Relaxed structures: amorphous SiO2/HfO2 with an oxide layer of 75% Te and 25% Mo

Each slab has the added oxide between SiO2 below and HfO2 above. Learned potentials melted, quenched and relaxed it. DFT then relaxed only its middle, for up to 12 steps.

A slab (Hf24Mo2O114Si24Te6), relaxed in r2SCAN:
170
Lattice="10.5 0 0 0 10.5 0 0 0 30" pbc="T T F"
O 6.88 1.986 5.122
O 9.453 3.037 5.111
O 0.9 5.006 5.215
O 8.8 5.603 5.336
O 7.811 8.13 5.357
O 8.746 0.333 5.495
O 3.539 5.602 5.513
O 6.226 5.941 5.615
Si 8.409 1.913 5.698
Si 9.922 4.499 5.731
O 1.839 7.519 5.726
O 4.389 0.881 5.774
O 4.967 3.49 5.821
Si 5.539 1.998 6.045
Si 2.026 5.938 5.979
Si 7.684 6.596 5.958
O 10.185 8.838 6.044
O 2.057 10.131 6.026
Si 4.941 5.082 6.131
Si 8.664 9.329 6.105
Si 1.22 8.806 6.468
Si 3.386 0.126 6.816
O 8.416 2.32 7.269
O 10.035 4.465 7.36
O 3.985 9.291 7.502
O 5.978 1.661 7.59
O 1.813 5.718 7.58
O 7.998 6.759 7.573
O 8.048 9.364 7.625
O 4.933 5.23 7.735
O 3.024 1.074 8.059
O 1.264 8.725 8.09
O 1.68 3.224 8.158
Si 0.859 4.606 8.274
O 5.887 7.891 8.284
Si 7.259 2.281 8.384
Si 7.469 8.053 8.425
Si 4.512 8.521 8.803
Si 2.794 2.379 8.946
O 6.759 3.713 8.96
Si 5.268 4.348 9.036
O 4.172 3.176 9.176
O 3.574 7.298 9.328
O 10.125 10.414 9.293
Si 0.726 9.234 9.504
O 7.857 1.409 9.589
O 0.494 4.9 9.822
O 7.775 8.179 10.005
O 4.822 9.443 10.11
Si 9.161 0.771 10.29
O 5.157 5.343 10.302
O 0.078 7.993 10.32
O 2.225 2.027 10.396
O 1.942 9.767 10.438
Si 3.938 6.367 10.617
O 10.085 1.907 10.966
O 2.684 5.49 11.079
Si 1.149 5.041 11.311
O 8.57 10.296 11.427
Si 1.091 2.103 11.54
Si 7.868 8.843 11.496
Si 4.835 8.937 11.666
O 4.441 7.363 11.78
Si 10.48 7.71 11.925
O 1.13 3.624 12.11
Si 2.057 9.9 12.066
O 0.367 6.162 12.17
O 6.388 9.03 12.166
O 8.922 7.942 12.363
O 3.642 9.739 12.447
O 1.479 0.857 12.519
O 1.06 8.722 12.648
Te 4.363 3.962 14.063
O 3.096 5.361 14.194
O 3.406 2.435 14.556
O 0.617 2.505 15.068
O 0.215 5.63 15.516
O 5.271 4.327 15.634
O 2.263 0.411 15.902
Hf 2.184 5.886 15.926
O 2.204 7.875 15.876
Mo 1.969 2.187 16.017
Te 0.872 9.275 16.228
O 2.75 3.954 16.527
O 9.632 0.211 16.754
O 9.82 7.91 16.807
O 5.748 10.488 16.762
Te 9.896 6.098 17.164
O 3.928 6.065 17.328
O 6.343 2.787 17.402
Te 5.306 7.326 17.474
Hf 4.563 3.955 17.614
O 1.198 2.226 17.69
O 6.657 6.084 17.677
Te 9.227 1.63 17.823
O 4.016 1.997 17.824
O 1.177 5.902 17.845
Mo 5.714 1.192 17.959
O 1.376 9.414 17.991
O 7.633 0.875 18.633
O 10.199 1.123 19.416
O 2.918 4.083 19.358
O 5.414 4.367 19.445
O 5.349 7.522 19.388
O 8.263 4.268 19.493
O 5.214 0.432 19.617
O 0.244 7.444 19.717
O 2.798 7.476 19.691
Hf 1.612 2.439 19.772
O 0.373 4.085 19.79
O 7.928 7.525 19.806
O 2.395 0.546 19.924
Hf 6.991 5.627 19.9
Hf 1.628 5.756 19.966
Hf 1.679 9.13 19.971
Te 6.954 9.188 19.97
Hf 4.344 4.012 21.163
Hf 9.401 4.046 21.181
Hf 4.192 7.444 21.217
Hf 9.528 7.496 21.246
O 8.406 9.552 21.151
Hf 4.028 0.746 21.256
Hf 9.455 0.845 21.319
O 2.995 2.485 21.324
O 8.323 2.345 21.446
O 3.115 5.702 21.434
O 3.268 9.255 21.423
O 8.364 5.792 21.515
O 5.868 8.964 21.53
O 0.447 2.247 21.63
O 5.689 5.815 21.586
O 0.402 9.303 21.591
O 5.447 2.299 21.684
O 0.412 5.853 21.669
O 4.544 0.548 23.317
O 9.793 0.545 23.313
O 4.543 4.045 23.318
O 9.792 4.04 23.309
O 4.543 7.545 23.316
O 9.791 7.544 23.309
O 1.824 0.544 23.508
O 7.073 0.55 23.512
O 1.823 4.047 23.505
O 7.072 4.048 23.511
O 1.822 7.545 23.509
O 7.072 7.548 23.517
Hf 0.708 2.295 23.79
Hf 5.958 2.298 23.8
Hf 0.71 5.793 23.791
Hf 5.96 5.797 23.801
Hf 0.71 9.295 23.793
Hf 5.961 9.299 23.799
Hf 3.296 0.545 24.9
Hf 8.547 0.547 24.9
Hf 3.294 4.045 24.9
Hf 8.548 4.045 24.898
Hf 3.296 7.544 24.901
Hf 8.55 7.545 24.901
O 2.151 2.297 25.316
O 4.593 2.295 25.277
O 7.402 2.298 25.325
O 9.846 2.296 25.27
O 2.151 5.795 25.322
O 4.594 5.796 25.276
O 7.404 5.796 25.327
O 9.846 5.793 25.266
O 2.152 9.296 25.323
O 4.594 9.294 25.273
O 7.404 9.301 25.327
O 9.846 9.29 25.269

A slab (Hf24Mo2O114Si24Te6), relaxed in r2SCAN:
170
Lattice="10.5 0 0 0 10.5 0 0 0 31" pbc="T T F"
O 8.882 0.385 5.338
O 0.942 1.291 5.432
O 3.593 0.827 5.565
O 0.524 9.231 5.561
O 6.196 0.616 5.651
O 0.556 6.672 5.793
Si 10.387 0.167 5.918
O 7.774 2.646 6.131
O 2.601 3.229 6.073
Si 7.65 1.052 6.184
Si 2.325 1.642 6.174
O 9.667 4.363 6.289
O 2.803 8.039 6.297
Si 1.197 8.036 6.413
Si 4.857 0.524 6.549
O 5.389 7.23 6.48
O 7.023 5.058 6.554
Si 8.195 3.984 6.91
O 4.294 5.002 6.885
Si 0.125 5.529 6.859
Si 5.708 5.776 7.142
Si 4.173 8.086 7.158
O 4.696 9.592 7.25
Si 2.924 4.26 7.288
O 10.269 0.291 7.528
O 1.544 5.079 7.519
O 7.701 0.554 7.736
O 2.305 1.253 7.777
O 4.858 1.587 7.807
O 9.619 6.216 7.953
O 0.794 8.129 8.011
O 8.791 8.791 8.433
Si 8.999 10.402 8.438
O 8.339 3.732 8.507
Si 3.509 1.893 8.684
O 3.242 3.494 8.694
O 5.988 5.991 8.729
O 3.883 7.493 8.651
Si 9.894 7.629 8.689
Si 5.008 6.932 9.657
O 9.298 0.305 9.987
Si 8.867 4.068 9.982
O 3.685 1.235 10.133
O 10.492 4.216 10.127
O 5.885 8.167 10.231
O 9.921 7.354 10.28
O 8.216 5.432 10.532
O 4.121 6.205 10.801
O 8.378 2.943 11.045
O 1.852 2.668 11.109
O 1.683 0.019 11.344
Si 8.933 6.629 11.345
Si 2.658 1.308 11.387
Si 0.939 3.933 11.431
Si 9.025 10.366 11.533
Si 6.608 8.544 11.628
O 7.459 9.918 11.582
O 2.098 7.857 11.663
O 1.873 5.197 11.815
Si 2.91 6.433 11.874
O 7.694 7.422 11.952
O 10.026 9.19 12.129
Si 9.037 2.668 12.509
O 9.28 1.079 12.569
O 10.441 3.473 12.643
O 9.714 6.109 12.661
O 3.407 1.347 12.802
O 5.49 8.484 12.768
Te 1.337 9.217 12.804
O 5.276 3.054 13.285
O 3.692 6.528 13.289
O 8.048 3.128 13.713
Te 6.56 4.343 13.799
Si 4.646 7.705 13.907
Si 4.166 2.085 14.038
O 0.837 7.68 14.176
Te 9.909 6.565 14.554
O 3.789 8.814 14.63
O 8.562 7.851 14.73
O 4.897 0.939 14.899
O 3.148 3.003 14.896
O 5.658 6.915 14.907
O 6.396 4.339 15.601
O 2.067 10.398 15.7
Hf 4.054 10.155 16.101
O 9.86 10.109 16.286
O 0.855 2.209 16.502
Hf 8.394 8.721 16.621
Te 5.349 6.282 16.738
Te 2.493 3.148 16.825
O 9.956 7.301 16.944
O 9.095 3.792 17.02
O 7.023 10.021 16.97
Te 0.89 0.278 17.105
O 3.431 1.525 17.108
O 4.47 7.916 17.14
O 1.506 5.653 17.22
O 7.085 6.968 17.17
O 1.801 8.602 17.512
Mo 0.957 7.093 17.978
O 4.75 10.238 18.077
O 5.063 3.194 18.646
Mo 8.647 3.401 18.592
O 8.223 1.601 18.784
O 8.408 8.677 18.81
O 2.379 2.867 18.99
Hf 6.822 10.312 19
Hf 4.035 1.429 19.137
O 7.61 4.837 19.139
Hf 3.902 8.54 19.128
O 5.423 6.006 19.193
O 2.594 6.951 19.25
Hf 7.148 6.983 19.325
O 2.685 10.227 19.467
O 10.098 3.293 19.577
O 0.062 7.147 19.625
O 5.91 8.57 19.63
O 5.776 1.117 20.003
Hf 5.726 4.124 20.113
O 10.378 10.419 20.15
Hf 9.281 1.585 20.825
Hf 9.463 8.679 20.764
O 3.894 4.68 20.926
Hf 2.106 3.429 20.956
O 7.982 10.301 21
O 3.381 1.595 21.1
O 7.731 3.026 21.064
Hf 1.914 6.899 21.141
O 7.995 7.102 21.101
O 3.577 8.376 21.104
Hf 1.741 0.017 21.195
O 1.178 5.096 21.279
O 0.799 1.844 21.429
O 0.899 8.603 21.575
O 5.499 3.296 22.233
O 5.498 6.747 22.322
O 5.446 10.261 22.413
O 8.915 1.466 22.798
O 8.951 8.661 22.782
Hf 4.514 1.513 22.886
O 3.023 3.313 22.92
Hf 4.517 5.034 22.948
O 8.81 5.032 22.879
O 3.02 6.689 22.898
Hf 4.551 8.505 22.905
O 2.958 10.296 22.894
Hf 7.418 3.279 23.166
Hf 7.418 6.782 23.166
Hf 7.418 10.28 23.169
O 6.528 1.53 23.791
O 0.503 3.27 23.823
O 6.53 5.03 23.784
O 0.503 6.775 23.825
O 6.528 8.53 23.793
O 0.502 10.274 23.834
Hf 9.94 1.528 24.539
Hf 9.942 5.028 24.526
Hf 9.94 8.528 24.535
O 3.581 1.526 24.712
O 3.583 5.03 24.711
O 3.585 8.528 24.722
Hf 2.254 3.275 24.759
Hf 2.255 6.776 24.761
Hf 2.255 10.274 24.765
O 8.726 3.277 24.886
O 8.724 6.772 24.881
O 8.724 10.274 24.892
O 1.215 1.528 25.608
O 1.215 5.023 25.599
O 1.214 8.522 25.606

A slab (Hf24Mo2O114Si24Te6), relaxed in r2SCAN:
170
Lattice="10.5 0 0 0 10.5 0 0 0 30" pbc="T T F"
O 8.595 2.858 5.11
O 0.786 3.398 5.286
O 10.207 0.818 5.374
O 5.875 2.416 5.431
O 2.65 5.409 5.448
O 3.262 2.797 5.585
Si 10.053 2.413 5.712
O 3.583 8.041 5.658
O 1.741 9.798 5.65
O 4.184 0.282 5.87
Si 7.246 3.088 6.011
Si 2.167 3.931 5.989
Si 4.482 1.883 6.115
O 9.866 8.601 6.068
O 5.073 6.066 6.222
Si 3.209 9.513 6.246
Si 0.245 10.005 6.184
O 7.181 4.684 6.294
Si 3.532 6.531 6.262
O 7.477 7.368 6.26
Si 6.567 6.095 6.797
Si 8.673 8.107 7.092
O 10.048 2.59 7.322
O 7.49 2.323 7.42
O 2.063 4.099 7.624
O 4.572 2.184 7.704
O 2.935 6.519 7.783
O 3.147 9.309 7.848
O 0.291 10.341 7.774
O 8.343 9.506 7.887
Si 8.811 2.454 8.342
O 6.499 6.269 8.418
O 8.938 7.068 8.361
Si 2.335 5.307 8.694
O 5.302 8.453 8.726
Si 9.527 10.202 8.784
O 0.783 5.743 8.99
O 8.97 1.155 9.223
Si 4.228 1.812 9.23
Si 4.104 9.425 9.176
O 8.531 3.7 9.284
O 4.858 0.35 9.407
Si 6.069 7.311 9.498
Si 9.995 6.513 9.557
O 2.659 1.639 9.745
O 3.092 4.926 10.035
O 4.792 2.967 10.239
O 7.33 7.856 10.335
O 9.815 9.741 10.281
O 9.146 5.674 10.633
O 5.206 6.49 10.585
O 3.486 9.007 10.613
O 0.151 7.522 10.652
Si 8.467 4.247 10.786
Si 3.829 3.965 11.11
Si 2.306 1.645 11.35
O 6.98 4.534 11.331
Si 9.997 8.715 11.495
O 0.727 1.502 11.587
O 9.261 3.277 11.778
Si 5.918 5.645 11.779
O 2.72 3.119 11.917
Si 7.102 8.165 11.913
O 5.915 9.278 11.911
O 3.261 0.623 12.175
O 4.634 4.779 12.275
O 8.593 8.578 12.334
Te 4.086 9.437 12.544
O 6.584 6.809 12.711
O 0.5 9.196 12.65
Te 9.768 1.757 12.807
O 5.093 0.012 13.89
O 7.241 2.625 14.145
O 10.235 2.933 14.182
Si 0.438 9.545 14.249
O 0.772 0.643 14.261
O 1.486 8.509 14.916
O 9.417 9.314 14.854
Te 3.088 4.406 15.043
O 1.86 5.869 14.977
O 8.26 4.925 15.382
Te 5.313 0.75 15.631
Mo 8.028 3.171 15.589
O 4.787 7.902 15.723
O 8.879 1.303 15.762
Si 1.345 7.175 15.855
Hf 0.453 1.977 15.974
O 2.164 3.05 15.951
Te 5.814 6.414 16.324
O 10.339 6.914 16.3
O 6.718 10.231 16.351
O 3.893 10.367 16.408
O 4.102 4.983 16.457
Te 8.995 10.065 16.587
O 9.804 3.479 16.719
O 0.315 0.114 16.767
O 6.903 3.064 16.91
Hf 9.304 5.454 17.22
O 2.221 7.41 17.192
O 7.606 6.69 17.275
Hf 3.899 8.656 17.56
O 5.217 7.057 17.994
O 2.316 10.011 18.406
O 0.292 5.51 18.737
O 8.391 4.88 18.929
O 5.123 9.435 18.927
O 0.411 1.54 19.015
O 8.232 1.481 18.962
O 5.67 1.579 19.046
O 5.89 4.865 19.015
O 10.423 8.571 19.088
Hf 1.265 7.197 19.202
O 7.683 8.57 19.284
Hf 6.909 3.256 19.377
Hf 6.875 6.532 19.404
Hf 6.976 10.439 19.462
O 3.131 7.784 19.579
Mo 1.836 0.613 19.672
O 2.877 2.097 19.653
Hf 9.579 1.677 20.626
Hf 9.757 4.959 20.616
Hf 4.536 1.626 20.703
Hf 9.255 8.496 20.695
Hf 4.439 8.708 20.727
O 8.409 3.337 20.818
O 8.44 6.636 20.795
O 3.196 10.429 20.911
O 8.477 10.39 20.911
O 5.739 7.195 20.967
O 0.615 0.069 21.054
O 5.772 3.143 21.094
O 0.417 3.367 21.105
O 0.543 6.847 21.059
O 5.785 10.423 21.142
O 4.579 1.64 22.779
O 9.83 1.645 22.773
O 4.575 5.143 22.777
O 9.824 5.145 22.774
O 4.578 8.643 22.78
O 9.827 8.637 22.777
O 1.855 1.638 22.975
O 7.107 1.64 22.966
O 1.853 5.14 22.979
O 7.103 5.14 22.967
O 1.855 8.633 22.978
O 7.104 8.64 22.968
Hf 0.74 3.389 23.261
Hf 5.989 3.389 23.258
Hf 0.738 6.886 23.267
Hf 5.988 6.889 23.257
Hf 0.742 10.387 23.26
Hf 5.988 10.39 23.261
Hf 3.326 1.637 24.364
Hf 8.576 1.64 24.356
Hf 3.327 5.137 24.365
Hf 8.573 5.139 24.358
Hf 3.326 8.636 24.367
Hf 8.574 8.638 24.359
O 4.619 3.388 24.73
O 9.867 3.392 24.729
O 4.622 6.889 24.733
O 9.868 6.888 24.738
O 4.62 10.392 24.736
O 9.868 10.392 24.727
O 2.178 3.388 24.791
O 7.426 3.389 24.784
O 2.179 6.887 24.797
O 7.427 6.89 24.782
O 2.177 10.385 24.79
O 7.427 10.39 24.785

A slab (Hf24Mo2O114Si24Te6), relaxed in r2SCAN:
170
Lattice="10.5 0 0 0 10.5 0 0 0 30" pbc="T T F"
O 2.804 2.815 5.149
O 8.186 3.61 5.13
O 5.684 2.677 5.296
O 4.209 0.537 5.359
O 9.304 6.249 5.386
O 7.726 0.898 5.514
O 0.268 4.088 5.47
O 0.856 7.983 5.571
Si 4.201 2.12 5.721
Si 7.235 2.443 5.804
Si 9.264 4.665 5.803
O 8.827 8.846 5.813
O 6.186 9.282 5.792
O 3.549 8.567 5.879
Si 1.425 3.113 6.04
Si 9.853 7.605 6.122
Si 4.667 9.713 6.18
Si 7.643 9.903 6.205
O 0.707 1.694 6.434
Si 2.077 8.446 6.555
O 1.689 9.894 7.159
O 4.124 2.274 7.327
O 7.365 2.613 7.427
O 1.978 3.761 7.425
O 8.797 4.752 7.358
Si 0.971 0.713 7.717
O 10.065 7.369 7.749
O 2.145 7.383 7.787
O 4.688 10.034 7.769
O 7.71 10.076 7.816
Si 2.926 2.761 8.294
Si 7.881 3.848 8.344
O 10.11 0.345 8.48
O 1.993 1.491 8.724
Si 0.854 7.152 8.752
O 6.587 4.565 8.983
Si 8.713 10.258 9.059
Si 4.798 10.001 9.379
O 3.473 3.672 9.479
O 8.868 3.445 9.567
O 0.886 5.764 9.566
O 8.631 8.764 9.73
O 4.621 1.033 9.903
O 0.853 8.343 9.872
O 6.615 6.901 10.015
O 6.189 9.451 10.015
O 8.214 0.792 10.189
O 3.724 9.092 10.207
Si 6.462 5.349 10.399
Si 7.24 8.306 10.452
Si 3.714 4.093 11.003
Si 8.913 3.855 11.141
O 5.035 5.031 11.085
Si 0.989 5.489 11.172
O 7.691 4.907 11.367
Si 4.748 1.421 11.491
Si 0.786 8.409 11.488
O 10.34 4.451 11.57
O 2.449 4.925 11.565
Si 7.8 1.287 11.674
O 6.286 1.814 11.722
O 3.868 2.727 11.844
Si 3.624 9.2 11.849
O 8.741 2.541 12.049
O 0.752 6.862 11.995
O 7.581 8.202 12.037
O 10.034 9.24 12.043
O 2.042 9.158 12.155
O 4.239 0.131 12.321
O 4.388 8.006 12.627
O 7.961 0.142 12.778
Si 8.613 9.178 12.817
Te 4.112 6.745 14.12
O 8.932 8.672 14.321
O 5.397 2.785 14.517
O 9.702 0.636 14.88
O 5.731 6.987 14.978
O 2.874 7.633 15.132
O 8.136 3.065 15.305
Te 10.471 9.184 15.348
O 0.005 7.158 15.582
Te 9.946 2.178 15.892
Mo 6.415 2.874 15.863
O 6.859 9.163 16.141
O 2.642 3.79 16.575
O 6.475 1.328 16.743
O 1.245 1.38 16.666
Te 1.253 6.358 16.754
Te 6.928 7.374 16.755
O 5.891 4.259 16.885
O 9.628 9.367 16.995
O 9.139 1.469 17.436
O 10.459 5.123 17.438
O 3.921 1.463 17.482
Hf 7.645 10.314 17.535
Mo 2.441 2.421 17.563
O 5.35 7.491 17.758
O 0.994 7.643 18.07
O 7.881 8.271 18.337
O 7.215 5.661 18.807
O 0.928 2.853 18.911
Te 5.515 4.808 18.977
O 6.072 10.238 19.014
O 6.053 2.965 19.226
Hf 9.975 8.536 19.157
O 3.393 2.968 19.284
Hf 9.915 4.745 19.334
O 3.443 6.807 19.333
O 0.685 10.251 19.277
Hf 4.623 8.402 19.447
O 3.486 10.099 19.408
O 8.677 10.332 19.371
O 8.793 3.088 19.453
Hf 4.714 1.314 19.605
Hf 10.043 1.399 19.672
O 9.425 6.626 19.66
O 1.003 4.945 20.493
O 0.956 8.238 20.728
O 6.189 8.167 20.697
Hf 7.659 6.604 20.756
Hf 2.022 10.056 20.838
Hf 7.367 3.067 20.908
Hf 2.163 3.19 20.859
O 6.17 4.905 20.883
Hf 2.257 6.614 20.868
Hf 7.296 10.018 20.854
O 6.196 1.283 21.058
O 0.96 1.458 21.122
O 3.503 1.392 21.28
O 8.725 1.368 21.332
O 8.704 4.817 21.304
O 3.465 8.404 21.336
O 8.68 8.454 21.252
O 3.34 4.831 21.378
O 2.3 3.11 22.962
O 7.551 3.117 22.965
O 2.306 6.615 22.961
O 7.554 6.614 22.966
O 2.304 10.121 22.965
O 7.555 10.114 22.966
O 4.829 3.113 23.159
O 10.079 3.115 23.161
O 4.832 6.615 23.162
O 10.082 6.613 23.155
O 4.833 10.115 23.156
O 10.081 10.114 23.163
Hf 3.715 1.363 23.449
Hf 8.967 1.364 23.449
Hf 3.718 4.864 23.445
Hf 8.965 4.864 23.449
Hf 3.719 8.366 23.447
Hf 8.967 8.363 23.45
Hf 1.052 3.113 24.548
Hf 6.3 3.113 24.549
Hf 1.053 6.612 24.544
Hf 6.302 10.114 24.549
Hf 6.304 6.613 24.552
Hf 1.053 10.114 24.55
O 2.346 1.365 24.925
O 7.594 1.366 24.92
O 2.347 4.863 24.915
O 7.597 4.866 24.924
O 2.347 8.366 24.916
O 7.597 8.364 24.922
O 5.153 1.363 24.975
O 10.404 1.365 24.977
O 5.155 4.864 24.974
O 10.406 4.867 24.974
O 5.156 8.367 24.977
O 10.406 8.361 24.975

A slab (Hf24Mo2O114Si24Te6), relaxed in r2SCAN:
170
Lattice="10.5 0 0 0 10.5 0 0 0 30" pbc="T T F"
O 7.322 1.73 5.182
O 6.641 9.567 5.262
O 9.236 10.458 5.291
O 7.495 7.1 5.448
O 0.609 8.67 5.407
O 7.77 4.581 5.5
Si 7.697 0.242 5.735
O 1.306 0.767 5.651
O 10.034 6.24 5.714
O 4.83 7.526 5.85
O 2.22 6.694 5.908
Si 0.179 10.134 5.946
Si 6.352 8.117 5.994
O 3.028 2.708 6.121
Si 7.357 3.101 6.089
Si 8.454 5.959 6.09
O 4.219 4.967 6.21
Si 0.727 7.261 6.208
Si 3.73 6.478 6.474
O 5.844 3.1 6.706
Si 1.938 1.7 6.823
Si 4.263 3.494 6.877
O 8.655 2.882 7.017
O 7.672 0.173 7.369
O 0.671 2.4 7.624
O 6.643 8.289 7.577
O 0.143 10.117 7.576
O 8.443 6.073 7.723
O 0.541 7.594 7.808
O 2.887 0.908 7.909
O 3.634 6.554 8.072
Si 9.725 2.888 8.205
Si 7.491 9.409 8.378
O 3.903 3.24 8.469
Si 0.024 8.908 8.656
O 10.012 4.357 8.839
O 8.909 8.801 8.866
Si 3.611 1.771 9.071
Si 9.011 5.576 9.119
O 5.029 1.179 9.509
O 9.308 1.982 9.511
Si 3.462 6.44 9.668
O 6.69 9.759 9.744
O 7.722 5.154 9.993
O 0.755 9.343 10.024
O 9.929 6.516 10.059
O 2.54 1.833 10.247
O 2.848 5.016 10.19
O 2.385 7.48 10.287
O 4.896 6.629 10.427
Si 5.627 0.128 10.58
Si 9.364 2.052 11.139
Si 1.427 8.42 11.185
O 4.367 9.829 11.214
Si 7.761 4.797 11.576
Si 2.046 2.047 11.741
O 0.416 2.166 11.682
O 8.371 3.287 11.656
Si 10.215 6.315 11.652
Si 2.501 4.912 11.777
O 8.739 0.82 11.942
O 6.213 0.89 11.868
O 0.957 5.343 12.02
Si 5.131 6.249 12
O 6.273 5.084 12.126
O 0.202 7.782 12.063
O 2.604 3.423 12.346
O 8.854 5.764 12.325
O 2.278 9.011 12.39
O 3.666 5.742 12.563
Si 3.519 10.017 12.599
O 2.742 0.954 12.7
O 5.497 7.562 12.876
Mo 7.36 1.316 13.31
O 6.355 2.557 13.874
O 4.309 9.687 13.961
O 8.855 2.237 14.19
O 0.336 0.192 14.549
O 7.22 10.486 14.463
Te 0.156 2.064 14.637
Te 4.773 7.787 14.703
O 6.135 6.531 15.208
Te 9.672 9.185 15.567
O 5.71 8.8 16.099
O 8.943 0.173 16.432
O 10.473 2.328 16.447
O 5.124 1.127 16.676
O 0.712 9.096 16.717
Te 2.338 10.204 16.657
Hf 6.828 10.458 16.672
O 8.354 8.259 16.773
Te 5.691 2.96 16.871
O 7.438 1.969 16.969
O 1.838 5.241 17.078
Hf 6.657 6.943 17.129
O 4.613 5.623 17.337
O 3.252 8.741 17.302
O 3.642 3.127 17.442
O 7.496 5.116 17.369
Hf 9.332 1.783 18.081
Mo 3.151 4.997 18.1
O 2.181 0.562 18.307
O 7.301 10.062 18.567
O 5.5 7.447 18.747
O 5.639 2.941 18.803
O 0.249 2.951 18.814
Te 8.816 5.125 18.818
O 10.421 7.382 18.916
O 10.003 0.063 19.006
O 7.879 6.982 18.952
O 8.255 3.265 19.059
O 4.665 10.448 19.219
Hf 3.772 1.855 19.264
O 2.801 6.544 19.325
Hf 3.871 8.547 19.286
Hf 8.96 8.766 19.287
O 2.868 3.861 19.667
Hf 1.085 7.098 20.417
O 2.225 8.903 20.353
Hf 0.951 0.076 20.509
Hf 1.076 3.308 20.535
O 7.788 5.146 20.496
Hf 6.362 10.426 20.494
O 2.347 1.565 20.625
Hf 6.693 3.255 20.562
Hf 6.422 6.857 20.557
O 7.549 1.473 20.658
O 7.587 8.75 20.76
O 0.283 5.213 20.858
O 5.041 1.83 20.953
O 5.31 5.224 20.97
O 5.029 8.552 21.001
O 10.274 8.784 20.991
O 10.369 1.709 21.098
O 1.032 3.45 22.65
O 6.28 3.455 22.643
O 1.033 6.956 22.649
O 6.281 6.952 22.641
O 6.282 10.452 22.643
O 1.033 10.452 22.653
O 3.751 3.453 22.835
O 9.005 3.454 22.843
O 3.755 6.954 22.843
O 9.004 6.956 22.837
O 3.754 10.456 22.836
O 9.007 10.453 22.843
Hf 4.871 1.705 23.122
Hf 10.122 1.704 23.135
Hf 4.868 5.203 23.125
Hf 10.118 5.206 23.128
Hf 4.871 8.705 23.122
Hf 10.123 8.703 23.134
Hf 2.284 3.452 24.233
Hf 7.532 3.453 24.229
Hf 2.284 6.953 24.233
Hf 7.532 6.953 24.228
Hf 2.289 10.453 24.234
Hf 7.534 10.452 24.229
O 0.99 1.705 24.61
O 6.238 1.706 24.596
O 0.987 5.207 24.601
O 6.234 5.204 24.6
O 0.993 8.702 24.608
O 6.239 8.704 24.597
O 3.434 1.704 24.652
O 8.679 1.703 24.656
O 3.429 5.199 24.653
O 8.677 5.206 24.652
O 3.435 8.707 24.652
O 8.681 8.701 24.656
